Relaxed structures from a DFT study of HCOOH adsorbed on β-Si3N4(0001) with 6.0 OH and 6.0 NH per nm²

They can include metastable forms and reference structures, such as a clean host or a free molecule. Learned potentials proposed many of the starting structures, and made any amorphous part.

A slab (CH38N60O11Si45), relaxed in r2SCAN+rVV10 with the first 60 atoms held:
155
Lattice="13.1581 0 0 -6.5791 11.3953 0 0 0 25" pbc="T T F"
H 10.907 0.976 5
H 6.859 1.361 5
H 1.971 1.461 5
H 4.328 4.775 5
H 0.28 5.159 5
H 8.55 5.26 5
H -2.251 8.573 5
H 6.859 8.957 5
H 1.971 9.058 5
H 4.546 1.866 5.36
H -0.657 2.727 5.36
H 9.268 3.005 5.359
H -2.033 5.664 5.36
H 5.922 6.525 5.36
H 2.689 6.803 5.359
H 4.546 9.463 5.36
H -0.657 10.323 5.36
H -3.89 10.602 5.359
N 8.772 0 6.197
Si 10.487 0.212 6.197
Si 7.731 1.379 6.197
Si 1.52 2.207 6.197
N -0.203 2.392 6.197
N 4.609 2.426 6.197
N 8.752 2.779 6.197
N 2.193 3.798 6.197
Si 3.908 4.011 6.197
Si 1.152 5.177 6.197
Si 8.099 6.006 6.197
N -1.97 6.225 6.197
N 6.376 6.191 6.197
N 2.173 6.577 6.197
N -4.386 7.597 6.197
Si -2.672 7.809 6.197
Si 7.731 8.975 6.197
Si 1.52 9.804 6.197
N -0.203 9.989 6.197
N 4.609 10.023 6.197
N -4.406 10.375 6.197
N 4.386 0 7.649
N 10.985 1.02 7.649
N 1.97 1.372 7.649
N 6.782 1.406 7.649
Si 5.059 1.591 7.649
Si -1.152 2.42 7.649
Si 9.251 3.586 7.649
N -2.193 3.799 7.649
N 4.406 4.818 7.649
N 0.203 5.205 7.649
N 8.549 5.171 7.649
Si -1.52 5.389 7.649
Si 5.427 6.218 7.649
Si 2.672 7.384 7.649
N 4.386 7.597 7.649
N -2.173 8.617 7.649
N 1.97 8.969 7.649
N 6.782 9.003 7.649
Si 5.059 9.188 7.649
Si -1.152 10.017 7.649
Si -3.908 11.183 7.649
Si 10.492 0.198 9.096
Si 7.74 1.386 9.101
Si 1.503 2.209 9.097
N -0.221 2.401 9.098
N 4.616 2.411 9.101
N 8.762 2.792 9.103
N 2.191 3.797 9.123
Si 3.912 3.998 9.097
Si 1.159 5.189 9.099
Si 8.083 6.008 9.098
N -1.967 6.207 9.1
N 6.357 6.197 9.1
N 2.185 6.589 9.099
N -4.387 7.598 9.12
Si -2.666 7.796 9.098
Si 7.74 8.99 9.099
Si 1.506 9.806 9.096
N -0.219 9.992 9.098
N 4.616 10.007 9.1
N -4.39 10.389 9.103
N 2.195 11.394 9.111
N 10.999 0.997 10.543
N 4.395 4.812 10.541
N -2.164 8.594 10.549
N 1.945 8.971 10.543
N 1.94 1.373 10.552
N 6.804 1.412 10.554
Si 5.085 1.594 10.569
Si -1.169 2.41 10.558
Si 9.232 3.604 10.57
N 0.216 5.226 10.551
N 8.518 5.178 10.552
Si -1.506 5.386 10.564
Si 5.41 6.207 10.562
Si 2.666 7.403 10.561
N 6.803 9.033 10.552
Si 5.081 9.188 10.565
Si -1.16 10.003 10.564
Si -3.903 11.203 10.565
N 4.393 0.001 10.661
N 10.956 3.799 10.666
N 4.386 7.602 10.663
N 4.581 2.477 11.934
Si 10.472 0.224 12.007
Si 7.723 1.354 12.03
Si 1.535 2.228 12.002
N -0.168 2.433 11.959
N 8.737 2.741 11.986
Si 3.892 4.026 12.009
Si 1.147 5.163 12.019
Si 8.112 6.024 12.016
N -2.015 6.244 11.971
N 6.409 6.222 11.967
N 2.174 6.536 11.969
Si -2.688 7.821 12.015
Si 7.732 8.965 12.02
Si 1.543 9.816 12.008
N -0.163 10.005 11.97
N 4.579 10.046 11.973
N -4.395 10.345 11.984
N -4.386 7.605 12.144
N 2.203 11.393 12.107
N 2.19 3.803 12.16
H 9.513 2.641 12.641
H -0.475 3.145 12.621
H -2.482 5.624 12.633
H 2.945 6.442 12.631
H 6.097 6.929 12.633
H 4.101 9.428 12.63
H -3.608 10.222 12.624
H -0.461 10.719 12.636
H 4.439 1.924 12.775
H 1.874 0.405 13.188
H 11.838 1.411 13.24
H 8.45 4.245 13.237
H -1.316 9.006 13.242
H 6.017 9.56 13.239
O 10.921 1.1 13.31
O 1.981 1.367 13.332
O 4.329 4.906 13.318
O 0.167 5.123 13.324
H 5.256 5.189 13.263
O 8.635 5.195 13.321
H -0.561 5.763 13.253
H 1.877 8.046 13.253
O -2.232 8.693 13.318
O 6.752 8.93 13.323
O 2.078 8.994 13.314
O 6.81 1.179 13.354
H 6.232 1.817 13.795
H 2.452 2.097 14.8
O 4.789 2.184 14.833
O 2.727 2.625 15.595
C 4.035 2.713 15.624
H 4.381 3.325 16.466

A slab (CH38N60O11Si45), relaxed in r2SCAN+rVV10 with the first 60 atoms held:
155
Lattice="13.1581 0 0 -6.5791 11.3953 0 0 0 25" pbc="T T F"
H 10.907 0.976 5
H 6.859 1.361 5
H 1.971 1.461 5
H 4.328 4.775 5
H 0.28 5.159 5
H 8.55 5.26 5
H -2.251 8.573 5
H 6.859 8.957 5
H 1.971 9.058 5
H 4.546 1.866 5.36
H -0.657 2.727 5.36
H 9.268 3.005 5.359
H -2.033 5.664 5.36
H 5.922 6.525 5.36
H 2.689 6.803 5.359
H 4.546 9.463 5.36
H -0.657 10.323 5.36
H -3.89 10.602 5.359
N 8.772 0 6.197
Si 10.487 0.212 6.197
Si 7.731 1.379 6.197
Si 1.52 2.207 6.197
N -0.203 2.392 6.197
N 4.609 2.426 6.197
N 8.752 2.779 6.197
N 2.193 3.798 6.197
Si 3.908 4.011 6.197
Si 1.152 5.177 6.197
Si 8.099 6.006 6.197
N -1.97 6.225 6.197
N 6.376 6.191 6.197
N 2.173 6.577 6.197
N -4.386 7.597 6.197
Si -2.672 7.809 6.197
Si 7.731 8.975 6.197
Si 1.52 9.804 6.197
N -0.203 9.989 6.197
N 4.609 10.023 6.197
N -4.406 10.375 6.197
N 4.386 0 7.649
N 10.985 1.02 7.649
N 1.97 1.372 7.649
N 6.782 1.406 7.649
Si 5.059 1.591 7.649
Si -1.152 2.42 7.649
Si 9.251 3.586 7.649
N -2.193 3.799 7.649
N 4.406 4.818 7.649
N 0.203 5.205 7.649
N 8.549 5.171 7.649
Si -1.52 5.389 7.649
Si 5.427 6.218 7.649
Si 2.672 7.384 7.649
N 4.386 7.597 7.649
N -2.173 8.617 7.649
N 1.97 8.969 7.649
N 6.782 9.003 7.649
Si 5.059 9.188 7.649
Si -1.152 10.017 7.649
Si -3.908 11.183 7.649
N 8.774 0 9.124
Si 10.496 0.197 9.101
Si 7.741 1.39 9.094
Si 1.502 2.209 9.096
N -0.223 2.395 9.102
N 4.612 2.41 9.102
N 8.761 2.793 9.1
N 2.19 3.798 9.114
Si 3.91 4 9.101
Si 1.16 5.189 9.097
Si 8.088 6.012 9.097
N -1.963 6.21 9.099
N 6.36 6.188 9.102
N 2.189 6.588 9.1
N -4.386 7.602 9.111
Si -2.666 7.796 9.096
Si 7.739 8.989 9.098
Si 1.507 9.805 9.099
N -0.219 9.996 9.098
N 4.611 10.002 9.101
N -4.393 10.389 9.099
N 1.945 1.375 10.546
N 6.794 1.409 10.543
N 0.221 5.228 10.548
N 8.555 5.195 10.542
N -2.157 8.592 10.545
N 6.798 9.029 10.548
N 10.995 0.991 10.554
Si 5.075 1.585 10.559
Si -1.17 2.405 10.567
Si 9.242 3.613 10.562
N 4.408 4.791 10.557
Si -1.501 5.386 10.563
Si 5.426 6.192 10.575
Si 2.673 7.398 10.564
N 1.946 8.968 10.55
Si 5.079 9.179 10.566
Si -1.164 10.002 10.559
Si -3.918 11.198 10.563
N 4.383 0 10.666
N -2.192 3.8 10.661
N 4.393 7.589 10.668
N 8.736 2.727 11.931
Si 10.47 0.227 12.026
Si 7.748 1.355 11.989
Si 1.531 2.216 12.009
N -0.171 2.413 11.973
N 4.585 2.438 11.992
Si 3.896 4.021 12.027
Si 1.156 5.152 12.01
Si 8.131 6.018 12.013
N -2.003 6.246 11.972
N 6.438 6.181 11.955
N 2.183 6.527 11.971
Si -2.684 7.823 12.012
Si 7.726 8.951 12.016
Si 1.538 9.805 12.017
N -0.165 10.013 11.965
N 4.562 10.041 11.967
N -4.407 10.333 11.97
N 2.194 3.791 12.119
N -4.376 7.608 12.117
N 2.19 11.388 12.163
H 4.056 1.818 12.61
H -0.477 3.123 12.637
H -2.453 5.624 12.643
H 2.948 6.449 12.64
H 4.118 9.419 12.641
H -3.634 10.233 12.628
H -0.481 10.714 12.632
H 9.339 2.872 12.733
H 6.038 6.695 12.734
H 5.966 1.961 13.071
H 1.884 0.436 13.229
H -0.543 5.754 13.246
H 1.861 8.023 13.243
H -1.305 8.985 13.247
O 10.933 1.067 13.343
O 2.071 1.387 13.311
O 6.722 1.361 13.29
H 11.846 1.385 13.27
O 0.181 5.112 13.319
O 8.697 5.221 13.319
O -2.226 8.69 13.318
O 6.763 8.923 13.331
O 2.046 8.973 13.327
H 6.039 9.564 13.266
O 4.285 4.885 13.35
H 5.159 4.764 13.748
H 8.048 4.659 13.771
O 6.601 4.083 14.759
H 7.03 1.786 14.857
O 7.023 2.139 15.796
C 6.747 3.414 15.771
H 6.66 3.836 16.779

A slab (CH38N60O11Si45), relaxed in r2SCAN+rVV10 with the first 60 atoms held:
155
Lattice="13.1581 0 0 -6.5791 11.3953 0 0 0 25" pbc="T T F"
H 10.907 0.976 5
H 6.859 1.361 5
H 1.971 1.461 5
H 4.328 4.775 5
H 0.28 5.159 5
H 8.55 5.26 5
H -2.251 8.573 5
H 6.859 8.957 5
H 1.971 9.058 5
H 4.546 1.866 5.36
H -0.657 2.727 5.36
H 9.268 3.005 5.359
H -2.033 5.664 5.36
H 5.922 6.525 5.36
H 2.689 6.803 5.359
H 4.546 9.463 5.36
H -0.657 10.323 5.36
H -3.89 10.602 5.359
N 8.772 0 6.197
Si 10.487 0.212 6.197
Si 7.731 1.379 6.197
Si 1.52 2.207 6.197
N -0.203 2.392 6.197
N 4.609 2.426 6.197
N 8.752 2.779 6.197
N 2.193 3.798 6.197
Si 3.908 4.011 6.197
Si 1.152 5.177 6.197
Si 8.099 6.006 6.197
N -1.97 6.225 6.197
N 6.376 6.191 6.197
N 2.173 6.577 6.197
N -4.386 7.597 6.197
Si -2.672 7.809 6.197
Si 7.731 8.975 6.197
Si 1.52 9.804 6.197
N -0.203 9.989 6.197
N 4.609 10.023 6.197
N -4.406 10.375 6.197
N 4.386 0 7.649
N 10.985 1.02 7.649
N 1.97 1.372 7.649
N 6.782 1.406 7.649
Si 5.059 1.591 7.649
Si -1.152 2.42 7.649
Si 9.251 3.586 7.649
N -2.193 3.799 7.649
N 4.406 4.818 7.649
N 0.203 5.205 7.649
N 8.549 5.171 7.649
Si -1.52 5.389 7.649
Si 5.427 6.218 7.649
Si 2.672 7.384 7.649
N 4.386 7.597 7.649
N -2.173 8.617 7.649
N 1.97 8.969 7.649
N 6.782 9.003 7.649
Si 5.059 9.188 7.649
Si -1.152 10.017 7.649
Si -3.908 11.183 7.649
N 8.771 0.001 9.119
Si 10.491 0.198 9.099
Si 7.74 1.393 9.1
Si 1.503 2.209 9.1
N -0.221 2.396 9.1
N 4.614 2.406 9.102
N 8.763 2.793 9.101
N 2.192 3.798 9.124
Si 3.914 3.994 9.098
Si 1.16 5.189 9.098
Si 8.086 6.007 9.101
N -1.963 6.208 9.101
N 6.36 6.191 9.097
N 2.184 6.589 9.096
N -4.385 7.598 9.117
Si -2.664 7.796 9.099
Si 7.743 8.989 9.097
Si 1.502 9.808 9.097
N -0.223 9.994 9.101
N 4.613 10.006 9.095
N -4.392 10.392 9.102
N 1.938 8.972 10.547
N 6.802 9.029 10.545
N 10.997 0.986 10.555
N 1.937 1.382 10.557
N 6.805 1.43 10.556
Si 5.085 1.586 10.567
Si -1.172 2.402 10.56
Si 9.243 3.605 10.569
N -2.194 3.797 10.639
N 4.416 4.788 10.55
N 0.222 5.234 10.557
N 8.522 5.178 10.557
Si -1.505 5.381 10.563
Si 5.412 6.201 10.556
Si 2.672 7.41 10.55
N 4.389 7.594 10.638
N -2.16 8.585 10.555
Si 5.082 9.178 10.551
Si -1.166 9.999 10.566
Si -3.915 11.207 10.567
N 4.386 0.001 10.665
Si 10.475 0.2 12.02
Si 7.747 1.366 12.023
Si 1.523 2.226 12.023
N -0.178 2.432 11.967
N 4.564 2.442 11.971
N 8.772 2.735 11.973
Si 3.894 4.019 12.02
Si 1.174 5.175 12.007
Si 8.102 6.021 12.021
N -2.009 6.227 11.983
N 6.401 6.229 11.962
N 2.209 6.535 11.956
Si -2.69 7.808 12.021
Si 7.731 8.96 12.014
Si 1.535 9.812 12.017
N -0.169 10.016 11.972
N 4.556 10.015 11.953
N -4.402 10.337 11.973
N -4.388 7.601 12.133
N 2.196 11.391 12.149
N 2.191 3.805 12.164
H 4.107 1.82 12.638
H -0.555 3.1 12.64
H -2.46 5.591 12.646
H 2.98 6.447 12.616
H 6.093 6.941 12.624
H 4.1 9.392 12.619
H -3.632 10.241 12.635
H -0.47 10.732 12.632
H 9.511 2.731 12.68
H -0.596 5.787 13.132
H 11.872 1.349 13.236
H 5.271 5.201 13.246
H 1.866 8.027 13.242
H -1.315 8.992 13.246
H 6.019 9.558 13.242
H 1.855 0.445 13.254
O 10.979 0.988 13.349
O 6.763 1.323 13.327
O 2.037 1.396 13.33
H 6.043 1.969 13.263
H 8.51 4.287 13.348
O 4.354 4.888 13.323
O 0.202 5.248 13.329
O -2.23 8.678 13.323
O 6.748 8.921 13.316
O 2.054 8.976 13.319
O 8.589 5.249 13.362
O 10.895 3.759 13.985
H -0.177 4.395 14.772
C -1.817 3.54 15.094
O -0.621 3.901 15.508
H 10.788 3 15.872

A slab (CH38N60O11Si45), relaxed in r2SCAN+rVV10 with the first 60 atoms held:
155
Lattice="13.1581 0 0 -6.5791 11.3953 0 0 0 25" pbc="T T F"
H 10.907 0.976 5
H 6.859 1.361 5
H 1.971 1.461 5
H 4.328 4.775 5
H 0.28 5.159 5
H 8.55 5.26 5
H -2.251 8.573 5
H 6.859 8.957 5
H 1.971 9.058 5
H 4.546 1.866 5.36
H -0.657 2.727 5.36
H 9.268 3.005 5.359
H -2.033 5.664 5.36
H 5.922 6.525 5.36
H 2.689 6.803 5.359
H 4.546 9.463 5.36
H -0.657 10.323 5.36
H -3.89 10.602 5.359
N 8.772 0 6.197
Si 10.487 0.212 6.197
Si 7.731 1.379 6.197
Si 1.52 2.207 6.197
N -0.203 2.392 6.197
N 4.609 2.426 6.197
N 8.752 2.779 6.197
N 2.193 3.798 6.197
Si 3.908 4.011 6.197
Si 1.152 5.177 6.197
Si 8.099 6.006 6.197
N -1.97 6.225 6.197
N 6.376 6.191 6.197
N 2.173 6.577 6.197
N -4.386 7.597 6.197
Si -2.672 7.809 6.197
Si 7.731 8.975 6.197
Si 1.52 9.804 6.197
N -0.203 9.989 6.197
N 4.609 10.023 6.197
N -4.406 10.375 6.197
N 4.386 0 7.649
N 10.985 1.02 7.649
N 1.97 1.372 7.649
N 6.782 1.406 7.649
Si 5.059 1.591 7.649
Si -1.152 2.42 7.649
Si 9.251 3.586 7.649
N -2.193 3.799 7.649
N 4.406 4.818 7.649
N 0.203 5.205 7.649
N 8.549 5.171 7.649
Si -1.52 5.389 7.649
Si 5.427 6.218 7.649
Si 2.672 7.384 7.649
N 4.386 7.597 7.649
N -2.173 8.617 7.649
N 1.97 8.969 7.649
N 6.782 9.003 7.649
Si 5.059 9.188 7.649
Si -1.152 10.017 7.649
Si -3.908 11.183 7.649
Si 10.487 0.202 9.099
Si 7.74 1.39 9.096
Si 1.507 2.211 9.096
N -0.219 2.392 9.1
N 4.615 2.411 9.099
N 8.763 2.792 9.098
N 2.194 3.801 9.119
Si 3.913 3.999 9.099
Si 1.161 5.19 9.101
Si 8.084 6.007 9.098
N -1.965 6.204 9.102
N 6.359 6.201 9.1
N 2.191 6.588 9.099
N -4.386 7.597 9.123
Si -2.663 7.792 9.098
Si 7.74 8.987 9.096
Si 1.504 9.805 9.096
N -0.221 9.991 9.1
N 4.616 10.009 9.104
N -4.392 10.387 9.1
N 2.189 11.393 9.11
N 10.971 1.004 10.547
N 1.971 1.384 10.539
N 6.798 1.429 10.545
N 4.42 4.798 10.548
N 8.523 5.173 10.549
N 1.943 8.969 10.545
Si 5.081 1.589 10.561
Si -1.16 2.395 10.569
Si 9.247 3.599 10.563
N 0.222 5.226 10.552
Si -1.497 5.375 10.566
Si 5.414 6.211 10.562
Si 2.665 7.399 10.565
N -2.162 8.589 10.55
N 6.799 9.028 10.554
Si 5.074 9.199 10.576
Si -1.161 9.998 10.564
Si -3.905 11.207 10.555
N 10.966 3.792 10.661
N 4.387 7.607 10.673
N -2.186 11.394 10.662
N -0.137 2.389 11.931
Si 10.465 0.242 12.023
Si 7.729 1.355 12.01
Si 1.546 2.219 12.008
N 4.578 2.448 11.969
N 8.75 2.735 11.971
Si 3.898 4.024 12.017
Si 1.147 5.145 12.025
Si 8.12 6.013 12.013
N -2.007 6.237 11.971
N 6.418 6.225 11.965
N 2.178 6.525 11.966
Si -2.678 7.811 12.016
Si 7.75 8.955 11.996
Si 1.536 9.81 12.009
N -0.17 10.003 11.974
N 4.59 10.066 11.993
N -4.387 10.332 11.968
N 2.205 3.798 12.149
N -4.379 7.595 12.146
N 2.184 11.388 12.109
H 4.105 1.83 12.628
H 9.514 2.653 12.643
H -2.453 5.615 12.644
H 2.944 6.439 12.633
H 6.098 6.917 12.64
H -3.601 10.219 12.61
H -0.467 10.726 12.631
H 4.124 9.445 12.655
H -0.585 2.751 12.764
H 1.933 0.421 13.159
H 6.024 1.949 13.244
H 8.446 4.238 13.248
H 1.877 8.036 13.245
O 10.845 1.178 13.296
O 6.75 1.308 13.316
O 2.084 1.372 13.303
O 4.362 4.889 13.322
O 0.194 5.135 13.346
H 5.283 5.184 13.252
O 8.631 5.188 13.324
H -0.531 5.774 13.28
O -2.235 8.684 13.322
O 6.796 8.936 13.342
H -1.32 9.002 13.252
O 2.07 8.986 13.313
H 6.091 9.611 13.303
H 11.543 0.881 13.908
H -5.539 9.622 14.78
O 6.123 11.367 14.792
O -5.169 10.297 15.405
C -5.995 11.322 15.417
H 0.947 0.736 16.06
